Relaxed structures from a DFT study of an N vacancy near the interface of Si3N4 on the polar faces of Al0.25Ga0.75N

They can include metastable forms and reference structures, such as a clean host or a free molecule. Learned potentials proposed many of the starting structures, and made any amorphous part.

A periodic cell (Al20Ga55H21N145Si50, net moment 1 μB), relaxed in r2SCAN:
291
Lattice="11.4786 0 0 -0.4415 11.4701 0 -0.3003 -0.2072 23.7841" pbc="T T T"
H 7.242 10.41 -0.001
N 10.354 1.048 0.271
N 6.496 2.054 0.536
N 0.082 6.585 0.535
N 0.783 3.427 0.682
N 9.192 4.436 0.672
N 6.163 5.101 0.817
N 2.143 8.869 0.838
N 10.596 9.663 0.815
N 4.304 11.025 0.799
N 1.719 0.398 0.875
N 3.964 2.72 0.898
N 3.151 5.803 0.924
N 8.339 7.422 0.921
N 5.268 8.062 0.919
N 7.457 10.488 0.982
Al 0.445 1.622 1.248
Ga 8.685 2.467 1.18
Ga 2.618 4.055 1.283
Ga 11.006 4.804 1.347
Ga 10.189 7.847 1.323
Al 9.27 10.984 1.254
Ga 6.498 0.317 1.409
Ga 3.399 0.911 1.435
Ga 1.819 7.021 1.364
Al 0.875 10.184 1.385
Ga 7.911 5.63 1.481
Al 4.795 6.305 1.457
Ga 7.008 8.679 1.53
Ga 3.902 9.307 1.526
Ga 5.682 3.39 1.672
N 0.362 1.742 3.195
N 9.242 10.949 3.193
N 6.534 0.259 3.347
N 8.753 2.55 3.28
N 2.589 4.05 3.315
N 10.99 4.828 3.268
N 10.132 7.846 3.285
N 0.883 10.084 3.301
N 3.5 0.963 3.39
N 7.853 5.585 3.397
N 4.846 6.344 3.381
N 1.757 7.111 3.359
N 6.962 8.644 3.443
N 3.909 9.328 3.441
N 5.697 3.365 3.522
Ga 1.687 0.45 3.902
Ga 10.097 1.261 3.896
Ga 0.83 3.504 3.913
Al 3.053 5.814 3.894
Ga 10.564 9.663 3.904
Ga 7.471 10.467 3.946
Ga 7.026 2.021 4.016
Ga 3.876 2.765 3.999
Ga 9.224 4.304 3.954
Al 6.125 5.123 4.045
Ga -0.012 6.596 3.968
Ga 8.359 7.382 3.981
Al 5.233 8.096 4.021
Al 2.145 8.857 3.993
Ga 4.352 11.159 4.035
N 3.01 5.841 5.833
N 1.7 0.467 5.879
N 10.106 1.239 5.867
N 3.898 2.761 5.938
N 0.787 3.545 5.886
N 9.267 4.317 5.909
N 6.124 5.073 5.909
N -0.019 6.559 5.925
N 8.349 7.382 5.917
N 5.204 8.141 5.899
N 2.17 8.856 5.894
N 10.545 9.663 5.863
N 7.427 10.475 5.906
N 6.993 1.964 5.955
N 4.381 11.139 5.985
Ga 0.391 1.745 6.543
Ga 8.783 2.511 6.517
Ga 5.67 3.277 6.55
Ga 2.569 4.058 6.523
Al 11.001 4.804 6.513
Ga 7.899 5.579 6.517
Ga 4.772 6.337 6.532
Al 1.731 7.095 6.48
Ga 10.132 7.884 6.523
Ga 6.989 8.662 6.506
Al 3.9 9.374 6.522
Ga 0.837 10.153 6.541
Ga 9.221 10.929 6.527
Al 6.554 0.216 6.553
Ga 3.458 0.971 6.562
N 6.54 0.216 8.45
N 11.004 4.792 8.412
N 7.838 5.562 8.448
N 1.733 7.097 8.374
N 3.926 9.335 8.413
N 3.427 1.006 8.526
N 0.423 1.704 8.52
N 8.767 2.507 8.459
N 5.634 3.291 8.504
N 2.615 4.011 8.485
N 4.828 6.323 8.488
N 10.116 7.916 8.467
N 6.951 8.633 8.45
N 0.852 10.197 8.516
N 9.217 10.919 8.485
Ga 9.211 4.316 9.031
Ga -0.032 6.605 9.024
Ga 8.324 7.37 9.018
Al 5.226 8.098 9.035
Ga 10.095 1.238 9.11
Ga 6.986 2.002 9.097
Al 3.901 2.761 9.109
Ga 0.847 3.518 9.135
Al 6.112 5.04 9.056
Ga 3.022 5.817 9.097
Ga 2.157 8.86 9.108
Ga 7.435 10.413 9.092
Ga 4.311 11.137 9.073
Al 1.722 0.458 9.166
Ga 10.565 9.698 9.185
N -0.017 6.643 10.947
N 8.344 7.386 10.926
N 5.21 8.088 10.921
N 3.903 2.766 11.009
N 9.198 4.313 10.954
N 6.13 5.003 10.95
N 2.963 5.84 11.045
N 4.262 11.05 11.013
N 1.689 0.455 11.092
N 10.071 1.295 11.056
N 7.039 1.98 11.07
N 0.819 3.493 11.136
N 2.179 8.806 11.077
N 7.431 10.412 11.053
N 10.559 9.757 11.207
Ga 10.969 4.867 11.527
Ga 6.463 0.168 11.601
Al 8.787 2.579 11.58
Ga 5.671 3.231 11.639
Ga 7.864 5.622 11.581
Ga 4.783 6.271 11.563
Ga 10.099 7.903 11.603
Ga 6.981 8.597 11.569
Al 3.925 9.267 11.611
Ga 3.476 0.97 11.716
Al 0.354 1.705 11.656
Al 1.668 7.072 11.677
Ga 2.604 4.056 11.793
Ga 9.13 11.025 11.761
Ga 0.944 10.118 11.866
H 0.234 1.495 13.234
H 3.722 1.127 13.297
N 6.08 0.001 13.433
N 8.93 2.942 13.387
N 10.788 5.199 13.452
N 8.068 5.768 13.497
N 4.998 6.101 13.463
N 1.387 7.154 13.547
N 9.984 7.817 13.496
N 6.967 8.278 13.455
N 4.049 8.688 13.559
N 5.568 3.136 13.738
N 2.951 4.258 13.67
N 9.005 -0.006 13.807
N 1.576 9.837 13.812
H -0.021 4.534 13.872
Si 9.141 4.563 13.934
H 6.541 3.381 13.959
Si 8.385 7.412 14.006
Si 5.476 7.612 14.047
H 4.255 9.622 13.953
Si -0.221 6.84 14.113
Si 4.55 4.648 14.226
H 0.439 2.644 14.287
Si 2.374 8.343 14.321
H 9.309 10.971 14.355
Si 5.584 1.335 14.459
Si 6.943 11.178 14.498
Si 8.821 1.718 14.566
N 0.544 3.383 14.996
Si 2.166 3.883 15.129
Si 0.896 10.607 15.107
N 7.245 1.381 15.156
N 1.52 0.807 15.405
N 10.666 10.642 15.51
N 9.196 4.317 15.602
N 3.351 2.723 15.74
N 8.448 7.849 15.713
N 4.638 0.455 15.79
N 10.085 1.833 15.759
N 5.666 7.648 15.758
N 6.574 10.172 15.804
N -0.389 6.787 15.864
Si 10.611 3.452 16.02
N 4.697 4.82 15.963
N 2.788 8.044 16.012
Si -0.117 0.8 16.124
Si 3.008 1.166 16.192
H 9.042 5.113 16.207
N 1.944 5.244 16.247
Si 7.015 8.575 16.298
Si 9.797 7.578 16.739
N 1.274 10.019 16.747
Si 4.348 7.919 16.754
Si 5.243 10.853 16.791
Si 4.521 3.336 16.863
H 6.397 2.05 16.969
Si 0.498 5.752 17.001
Si 3.426 5.377 17.07
Si -0.379 10.19 17.133
N 4.226 9.563 17.403
N 11.075 4.205 17.46
Si 2.49 9.168 17.472
N 5.667 2.358 17.618
H 6.799 6.048 17.694
N -0.16 0.306 17.842
N 10.293 8.905 17.775
N 2.594 1.321 17.861
N 9.396 6.43 17.934
N 4.033 6.689 17.959
N 7.047 8.742 18.01
N 6.793 0.103 18.057
N 3.473 3.989 18.082
H 1.933 0.635 18.204
H 8.725 2.162 18.374
N 0.611 6.75 18.44
Si 7.923 6.001 18.643
Si 7.326 10.337 18.729
N 9.601 2.204 18.891
Si 2.685 2.711 18.86
Si 10.041 3.883 18.882
Si 5.867 1.263 19.044
Si 10.294 0.673 19.215
N 8.344 4.433 19.179
Si 10.569 6.505 19.215
N 2.083 8.881 19.217
N 8.935 10.646 19.295
Si 10.089 9.292 19.471
Si 6.474 8.105 19.577
Si 4.254 6.256 19.679
Si 1.6 7.283 19.803
N 4.9 -0.061 19.861
N 1.325 3.022 19.903
N 10.924 4.964 19.911
N 5.407 4.896 20.049
N 3.831 2.32 20.058
N 2.55 5.859 20.137
N 7.5 6.862 20.102
N 4.867 7.895 20.131
N 9.91 7.767 20.161
N 6.594 9.738 20.171
N 6.435 2.46 20.258
Si 7.125 4.051 20.296
N -0.061 9.914 20.428
Si 1.124 4.659 20.46
Si 1.671 10.109 20.494
N 2.079 0.396 20.631
Si 4.938 3.364 20.676
Si 4.736 9.704 20.657
Si 3.741 0.785 20.772
N 10.854 0.906 20.898
H -0.452 10.727 20.925
Si 0.933 1.667 21.019
Si 8.714 7.365 21.32
N 0.713 7.338 21.425
H 0.137 8.18 21.399
N 3.093 9.852 21.564
H 7.487 0.87 21.779
Si 7.221 10.041 21.774
N 8.276 0.243 21.96
N 7.39 4.402 22.015
N 0.767 4.732 22.163
N 9.585 6.033 22.214
N 8.213 8.733 22.172
Si 9.731 1.192 22.319
N 9.95 3.005 22.315
N 5.501 10.011 22.277
N 4.226 0.876 22.404
N 4.801 3.582 22.369
H 5.478 6.188 22.429
Si -0.129 6.187 22.508
Si 0.224 3.199 22.723
Si 8.963 4.421 22.682
Si 5.887 4.83 22.832
Si 4.048 10.707 22.841
Si 4.722 2.174 23.33
H 1.937 8.646 23.602
H 10.254 9.449 23.574
H 7.982 7.366 23.691
H 4.985 7.93 23.683

A periodic cell (Al20Ga55H21N145Si50, charge +3), relaxed in r2SCAN:
291
Lattice="11.4786 0 0 -0.4415 11.4701 0 -0.3003 -0.2072 23.7841" pbc="T T T"
H 7.191 10.417 0
N 10.108 1.201 0.42
N 0.07 6.574 0.506
N 6.653 2.06 0.605
N 9.144 4.435 0.643
N 0.767 3.404 0.668
N 1.635 0.431 0.841
N 6.145 5.103 0.801
N 2.108 8.874 0.825
N 10.554 9.698 0.786
N 4.267 11.031 0.796
N 4.027 2.687 0.894
N 3.132 5.796 0.88
N 8.319 7.429 0.892
N 5.237 8.064 0.906
N 7.417 10.49 0.982
Ga 8.64 2.52 1.132
Al 0.368 1.63 1.309
Ga 2.671 4.048 1.291
Ga 10.161 7.872 1.31
Al 9.212 10.955 1.3
Ga 6.441 0.272 1.447
Ga 3.344 0.906 1.419
Ga 10.945 4.867 1.381
Al 4.77 6.307 1.447
Ga 1.808 7.018 1.363
Al 0.84 10.195 1.37
Ga 7.867 5.656 1.477
Ga 6.974 8.671 1.526
Ga 3.869 9.3 1.525
Ga 5.697 3.403 1.685
N 8.709 2.499 3.136
N 0.33 1.739 3.215
N 9.207 10.928 3.207
N 2.573 4.032 3.294
N 10.963 4.809 3.266
N 1.733 7.093 3.346
N 10.113 7.835 3.265
N 0.856 10.082 3.284
N 6.5 0.235 3.361
N 3.46 0.949 3.371
N 7.831 5.566 3.381
N 4.818 6.329 3.366
N 6.939 8.622 3.432
N 3.881 9.316 3.434
N 5.678 3.353 3.526
Ga 1.661 0.435 3.926
Ga 10.067 1.238 3.897
Ga 0.819 3.493 3.928
Ga 9.183 4.268 3.921
Al 3.033 5.802 3.903
Ga 10.547 9.649 3.914
Ga 6.992 1.997 4.006
Ga 3.855 2.743 4.004
Al 6.097 5.116 4.048
Ga -0.034 6.593 3.974
Ga 8.34 7.368 3.981
Al 5.206 8.082 4.02
Al 2.118 8.846 3.99
Ga 7.437 10.437 3.967
Ga 4.309 11.143 4.044
N 2.988 5.822 5.831
N 1.676 0.452 5.891
N 10.081 1.228 5.856
N 6.984 1.948 5.936
N 3.877 2.742 5.937
N 0.771 3.526 5.888
N 9.245 4.279 5.868
N 6.105 5.059 5.904
N -0.041 6.54 5.919
N 8.334 7.362 5.907
N 5.181 8.125 5.892
N 2.145 8.841 5.889
N 10.53 9.647 5.864
N 7.406 10.453 5.91
N 4.353 11.127 5.986
Ga 8.761 2.491 6.529
Ga 5.654 3.263 6.546
Ga 2.554 4.042 6.533
Al 10.978 4.784 6.505
Ga 7.883 5.558 6.505
Ga 4.755 6.324 6.535
Al 1.712 7.08 6.484
Ga 10.112 7.868 6.527
Ga 6.966 8.636 6.508
Al 3.877 9.356 6.526
Ga 9.201 10.911 6.527
Al 6.532 0.198 6.551
Ga 3.436 0.955 6.578
Ga 0.37 1.727 6.554
Ga 0.821 10.134 6.557
N 6.526 0.199 8.445
N 10.988 4.771 8.409
N 7.832 5.542 8.433
N 1.719 7.082 8.375
N 6.937 8.611 8.445
N 3.909 9.316 8.415
N 3.409 0.988 8.542
N 8.755 2.489 8.467
N 5.62 3.273 8.497
N 2.595 3.99 8.496
N 4.815 6.306 8.485
N 10.105 7.9 8.467
N 0.842 10.182 8.534
N 9.207 10.904 8.482
N 0.408 1.682 8.554
Ga 9.196 4.304 9.036
Al 6.105 5.025 9.05
Ga -0.043 6.59 9.022
Ga 8.311 7.351 9.015
Al 5.213 8.081 9.037
Ga 10.069 1.213 9.115
Ga 6.968 1.984 9.095
Al 3.892 2.744 9.112
Ga 0.829 3.506 9.132
Ga 3.013 5.803 9.094
Ga 2.147 8.84 9.123
Ga 7.423 10.389 9.08
Ga 4.299 11.114 9.073
Al 1.718 0.431 9.189
Ga 10.553 9.68 9.19
N 6.131 4.992 10.942
N -0.02 6.622 10.948
N 8.339 7.372 10.922
N 5.201 8.076 10.923
N 3.9 2.749 11.012
N 9.192 4.303 10.957
N 2.96 5.815 11.037
N 7.43 10.387 11.033
N 4.25 11.031 11.014
N 10.062 1.269 11.092
N 7.033 1.962 11.062
N 2.17 8.787 11.096
N 1.686 0.44 11.182
N 0.799 3.461 11.2
N 10.556 9.743 11.209
Al 0.335 1.674 11.55
Ga 10.947 4.867 11.534
Ga 6.47 0.139 11.577
Al 8.766 2.574 11.578
Ga 5.677 3.226 11.636
Ga 7.855 5.618 11.589
Ga 4.781 6.259 11.552
Ga 10.091 7.887 11.592
Ga 6.973 8.579 11.569
Al 3.92 9.248 11.628
Ga 3.514 0.961 11.727
Al 1.671 7.042 11.68
Ga 2.614 4.042 11.785
Ga 9.111 10.977 11.778
Ga 0.927 10.06 11.92
H 3.931 1.164 13.313
N 6.107 -0.061 13.398
N 8.927 2.944 13.379
N 4.994 6.092 13.448
H -0.047 1.211 13.465
N 10.795 5.209 13.485
N 8.098 5.785 13.502
N 1.41 7.08 13.549
N 10 7.839 13.488
N 6.969 8.272 13.46
N 4.037 8.662 13.577
N 5.581 3.143 13.713
N 2.939 4.231 13.662
N 9.013 -0.048 13.797
H 6.549 3.392 13.948
H 0.066 4.642 13.853
Si 9.134 4.557 13.947
N 1.51 9.723 13.871
H 0.33 3.086 14.039
Si 8.405 7.437 14.016
Si 5.477 7.599 14.046
H 4.236 9.594 13.978
Si -0.21 6.872 14.116
Si 4.558 4.638 14.205
Si 2.366 8.285 14.334
Si 5.575 1.297 14.375
H 9.301 10.96 14.378
Si 8.788 1.704 14.549
Si 6.948 11.144 14.482
N 1.857 0.786 15.031
N 0.575 3.153 15.027
Si 0.15 1.168 15.054
N 7.226 1.36 15.113
Si 2.214 3.829 15.133
Si 1.029 10.602 15.189
N 9.173 4.332 15.62
N 10.835 10.972 15.588
N 10.097 1.803 15.665
N 3.412 2.739 15.748
N 8.497 7.927 15.714
N 4.708 0.427 15.75
N 5.66 7.644 15.76
N 6.586 10.16 15.805
N 4.709 4.845 15.938
N -0.357 6.845 15.864
Si 10.527 3.396 16.048
Si 3.135 1.144 16.094
N 2.748 8.078 16.051
N 1.92 5.183 16.236
H 9.096 5.173 16.183
Si 7.022 8.569 16.289
Si 9.886 7.754 16.741
Si 4.342 7.931 16.763
Si 5.268 10.845 16.774
H 6.437 2.035 16.921
Si 4.587 3.357 16.851
N 1.384 10.274 16.877
Si 3.426 5.378 17.035
Si 0.475 5.743 16.973
Si -0.279 10.655 17.272
N 11.043 4.173 17.446
N 4.242 9.566 17.424
Si 2.496 9.201 17.496
N 5.736 2.367 17.592
H 6.812 6.106 17.649
N 10.431 9.162 17.73
N 2.748 1.322 17.774
N 9.431 6.545 17.894
N 4.013 6.686 17.949
N 6.817 0.09 18.045
N 7.032 8.715 18.008
N 3.53 4.009 18.066
H 2.603 0.466 18.281
N 0.609 6.717 18.42
N 0.06 0.416 18.554
H 8.474 2.23 18.62
Si 7.953 6.083 18.577
Si 7.292 10.293 18.722
Si 2.761 2.713 18.788
N 9.438 2.199 18.932
Si 9.98 3.869 18.85
Si 5.919 1.262 19.019
N 8.327 4.498 19.116
Si 10.574 6.5 19.193
N 2.08 8.813 19.225
N 8.876 10.608 19.328
Si 10.047 0.673 19.399
Si 10.178 9.341 19.459
Si 6.445 8.08 19.573
N 1.278 2.894 19.744
Si 4.235 6.227 19.655
Si 1.605 7.203 19.777
N 4.955 -0.026 19.878
N 10.9 4.926 19.884
Si 0.816 1.188 19.986
N 5.399 4.9 20.045
N 3.778 2.355 20.101
N 2.525 5.754 20.097
N 7.516 6.873 20.084
N 9.939 7.792 20.112
N 4.845 7.866 20.14
N 6.447 2.497 20.225
Si 7.091 4.131 20.232
N 6.564 9.713 20.173
N 2.176 0.259 20.416
Si 1.09 4.536 20.366
Si 1.72 10 20.504
N -0.022 9.821 20.615
Si 4.946 3.356 20.668
Si 4.753 9.702 20.664
Si 3.761 0.796 20.757
N 10.847 0.94 21
H -0.393 10.575 21.192
Si 8.735 7.414 21.267
N 0.735 7.292 21.4
H 0.202 8.174 21.381
N 3.123 9.821 21.587
H 7.473 0.889 21.797
Si 7.224 10.042 21.76
N 8.28 0.271 21.933
N 7.366 4.455 21.974
N 0.779 4.687 22.106
N 9.595 6.06 22.182
N 8.246 8.761 22.155
Si 9.707 1.217 22.347
N 9.915 3.04 22.311
N 5.524 10.024 22.293
N 4.235 0.871 22.407
N 4.838 3.561 22.368
H 5.42 6.202 22.418
Si -0.121 6.204 22.467
Si 8.903 4.51 22.655
Si 5.862 4.856 22.814
Si 4.056 10.696 22.839
Si -0.003 3.438 22.855
Si 4.781 2.163 23.322
H 10.191 9.459 23.545
H 1.914 8.644 23.59
H 7.959 7.38 23.662
H 4.95 7.927 23.67

A periodic cell (Al20Ga55H21N145Si50, net moment 1 μB), relaxed in r2SCAN:
291
Lattice="11.4786 0 0 -0.4415 11.4701 0 -0.3003 -0.2072 23.7841" pbc="T T T"
H 7.3 10.322 0.017
N 10.192 1.183 0.44
N 0.075 6.602 0.532
N 0.78 3.438 0.704
N 9.197 4.416 0.68
N 7.023 1.988 0.783
N 6.146 5.059 0.777
N 2.154 8.892 0.823
N 10.593 9.679 0.8
N 4.327 11.076 0.797
N 1.683 0.426 0.863
N 3.943 2.724 0.895
N 3.135 5.799 0.92
N 8.338 7.386 0.917
N 5.266 8.044 0.912
N 7.483 10.423 1.004
Ga 8.776 2.495 1.23
Al 0.419 1.651 1.301
Ga 11.008 4.825 1.347
Ga 10.179 7.85 1.319
Al 9.266 10.959 1.298
Ga 6.561 0.287 1.427
Ga 3.395 0.903 1.43
Ga 5.776 3.224 1.443
Ga 2.594 4.078 1.374
Al 4.791 6.27 1.448
Ga 1.822 7.04 1.353
Al 0.874 10.196 1.374
Ga 7.886 5.593 1.463
Ga 7.009 8.634 1.541
Ga 3.924 9.325 1.499
N 0.381 1.739 3.228
N 8.817 2.511 3.244
N 9.248 10.931 3.218
N 11.001 4.825 3.267
N 10.133 7.838 3.279
N 0.888 10.084 3.29
N 6.549 0.21 3.371
N 3.508 0.954 3.375
N 5.704 3.33 3.383
N 2.591 4.05 3.351
N 7.858 5.552 3.378
N 4.846 6.326 3.368
N 1.76 7.11 3.35
N 6.969 8.611 3.449
N 3.918 9.319 3.42
Ga 1.705 0.445 3.912
Ga 10.123 1.236 3.924
Ga 7.03 2.011 3.941
Ga 0.833 3.503 3.937
Ga 9.237 4.282 3.936
Al 3.059 5.818 3.9
Ga 10.575 9.648 3.911
Ga 3.922 2.761 3.964
Al 6.117 5.067 3.984
Ga -0.006 6.593 3.964
Ga 8.361 7.349 3.976
Al 5.235 8.076 4.011
Al 2.154 8.855 3.98
Ga 7.476 10.433 3.964
Ga 4.363 11.145 4.028
N 3.012 5.837 5.831
N 1.708 0.458 5.881
N 10.115 1.224 5.88
N 7.006 1.955 5.906
N 3.91 2.752 5.912
N 0.792 3.537 5.897
N 9.273 4.297 5.889
N 6.125 5.047 5.864
N -0.015 6.55 5.92
N 8.354 7.361 5.91
N 5.205 8.128 5.89
N 2.176 8.85 5.883
N 10.554 9.649 5.865
N 7.438 10.454 5.916
N 4.384 11.129 5.979
Al 6.562 0.211 6.529
Ga 0.399 1.736 6.549
Ga 8.781 2.497 6.507
Ga 5.683 3.259 6.527
Ga 2.583 4.047 6.511
Al 11.001 4.796 6.509
Ga 7.895 5.556 6.493
Ga 4.784 6.318 6.513
Al 1.735 7.09 6.476
Ga 10.134 7.87 6.52
Ga 6.991 8.642 6.501
Al 3.905 9.365 6.516
Ga 0.846 10.143 6.541
Ga 9.228 10.913 6.534
Ga 3.468 0.966 6.553
N 6.544 0.213 8.432
N 11.002 4.787 8.407
N 7.837 5.551 8.428
N 1.734 7.093 8.369
N 6.952 8.624 8.445
N 3.928 9.328 8.406
N 3.43 1.001 8.517
N 0.425 1.699 8.521
N 8.767 2.5 8.45
N 5.638 3.282 8.486
N 2.619 4.004 8.475
N 4.833 6.313 8.472
N 10.117 7.909 8.463
N 0.854 10.19 8.514
N 9.22 10.912 8.487
Ga 9.21 4.31 9.024
Al 6.114 5.031 9.045
Ga -0.031 6.6 9.02
Ga 8.324 7.359 9.009
Al 5.227 8.089 9.025
Ga 10.095 1.233 9.107
Ga 6.988 1.996 9.089
Al 3.905 2.756 9.099
Ga 0.85 3.515 9.128
Ga 3.026 5.812 9.086
Ga 2.159 8.855 9.106
Ga 7.434 10.407 9.082
Ga 4.315 11.133 9.061
Al 1.726 0.452 9.162
Ga 10.567 9.691 9.184
N 9.195 4.312 10.948
N 6.128 5 10.941
N -0.018 6.642 10.943
N 8.342 7.382 10.918
N 5.207 8.085 10.913
N 3.903 2.764 10.999
N 2.963 5.839 11.035
N 7.428 10.411 11.045
N 4.262 11.048 11.002
N 1.688 0.453 11.086
N 10.069 1.294 11.053
N 7.038 1.979 11.063
N 0.818 3.493 11.128
N 2.177 8.806 11.074
N 10.557 9.755 11.204
Ga 10.967 4.866 11.524
Ga 6.461 0.167 11.595
Al 8.785 2.579 11.578
Ga 5.669 3.23 11.633
Ga 7.861 5.62 11.577
Ga 4.782 6.269 11.555
Ga 10.096 7.901 11.599
Ga 6.979 8.595 11.56
Al 3.924 9.266 11.603
Ga 3.475 0.968 11.707
Al 0.354 1.704 11.65
Al 1.667 7.071 11.673
Ga 2.603 4.055 11.783
Ga 9.127 11.024 11.755
Ga 0.941 10.118 11.865
H 0.234 1.499 13.228
H 3.711 1.127 13.288
N 6.074 0.009 13.427
N 8.928 2.948 13.385
N 10.783 5.206 13.449
N 6.962 8.283 13.448
N 8.063 5.773 13.494
N 4.994 6.108 13.456
N 1.381 7.16 13.543
N 9.977 7.822 13.492
N 4.042 8.695 13.553
N 5.559 3.143 13.733
N 2.941 4.269 13.661
N 9 0 13.805
N 1.56 9.842 13.814
H -0.028 4.54 13.871
Si 9.136 4.569 13.932
H 4.249 9.63 13.945
H 6.531 3.39 13.955
Si 8.378 7.419 14.004
Si 5.47 7.62 14.042
Si -0.227 6.847 14.111
Si 4.54 4.657 14.219
H 0.43 2.648 14.288
Si 2.366 8.352 14.316
H 9.301 10.976 14.355
Si 5.578 1.343 14.455
Si 6.936 11.187 14.493
Si 8.816 1.725 14.566
N 0.534 3.39 14.993
Si 2.154 3.896 15.121
Si 0.879 10.61 15.111
N 7.238 1.389 15.15
N 1.503 0.811 15.401
N 10.65 10.648 15.524
N 9.191 4.327 15.601
N 3.337 2.734 15.729
N 8.441 7.86 15.712
N 4.628 0.465 15.781
N 10.075 1.841 15.765
N 5.659 7.66 15.753
N 6.565 10.183 15.8
N -0.397 6.801 15.862
Si 10.604 3.461 16.022
N 4.683 4.833 15.955
N 2.78 8.058 16.006
Si -0.13 0.806 16.134
Si 2.994 1.176 16.179
H 9.034 5.122 16.206
N 1.932 5.26 16.236
Si 7.008 8.588 16.296
Si 9.788 7.591 16.74
Si 4.339 7.934 16.746
N 1.261 10.025 16.752
Si 5.236 10.867 16.788
Si 4.504 3.348 16.853
H 6.387 2.068 16.952
Si 0.49 5.765 16.999
Si 3.414 5.393 17.062
Si -0.39 10.198 17.146
N 4.217 9.577 17.397
N 11.072 4.214 17.462
Si 2.482 9.179 17.473
N 5.653 2.369 17.599
H 6.804 6.057 17.679
N 2.564 1.335 17.843
N 10.277 8.918 17.786
N -0.175 0.313 17.858
N 9.393 6.441 17.934
N 4.019 6.708 17.951
N 7.04 8.761 18.009
N 6.788 0.122 18.052
N 3.45 4.002 18.069
H 1.912 0.644 18.192
N 0.605 6.764 18.438
H 8.71 2.171 18.456
Si 7.918 6.01 18.638
Si 7.316 10.356 18.732
Si 2.661 2.72 18.843
N 9.611 2.216 18.924
Si 10.046 3.895 18.89
Si 5.853 1.286 19.036
Si 10.291 0.678 19.245
N 8.352 4.448 19.181
Si 10.565 6.517 19.216
N 2.074 8.894 19.222
N 8.924 10.658 19.326
Si 10.078 9.299 19.485
Si 6.466 8.123 19.577
Si 4.253 6.281 19.671
N 4.898 -0.057 19.844
Si 1.594 7.293 19.803
N 1.323 3.03 19.919
N 10.928 4.979 19.915
N 3.843 2.314 19.999
N 5.422 4.926 19.991
N 2.548 5.873 20.137
N 7.49 6.876 20.094
N 4.858 7.919 20.133
N 6.418 2.493 20.23
N 9.9 7.771 20.169
N 6.588 9.754 20.172
Si 7.124 4.062 20.285
N -0.071 9.916 20.445
Si 1.126 4.671 20.469
Si 1.663 10.123 20.495
N 2.056 0.409 20.594
Si 4.927 3.399 20.607
Si 3.727 0.78 20.731
Si 4.73 9.734 20.664
N 10.843 0.903 20.953
H -0.461 10.724 20.951
Si 0.936 1.682 21.05
Si 8.694 7.373 21.318
N 0.702 7.345 21.427
H 0.131 8.19 21.402
N 3.096 9.902 21.566
Si 7.215 10.069 21.77
N 8.271 0.263 22.018
N 7.357 4.39 22.013
N 0.757 4.745 22.171
N 9.56 6.033 22.219
N 8.192 8.743 22.166
H 7.462 0.8 22.35
Si 9.698 1.244 22.331
N 9.942 3.023 22.329
N 4.663 3.695 22.28
N 5.499 10.092 22.275
N 4.166 0.963 22.381
H 5.508 6.22 22.418
Si -0.147 6.194 22.504
Si 0.239 3.209 22.737
Si 8.934 4.423 22.687
Si 5.84 4.834 22.806
Si 4.054 10.815 22.837
Si 3.669 2.484 22.962
H 1.943 8.667 23.586
H 10.231 9.45 23.56
H 7.973 7.333 23.689
H 4.994 7.902 23.676
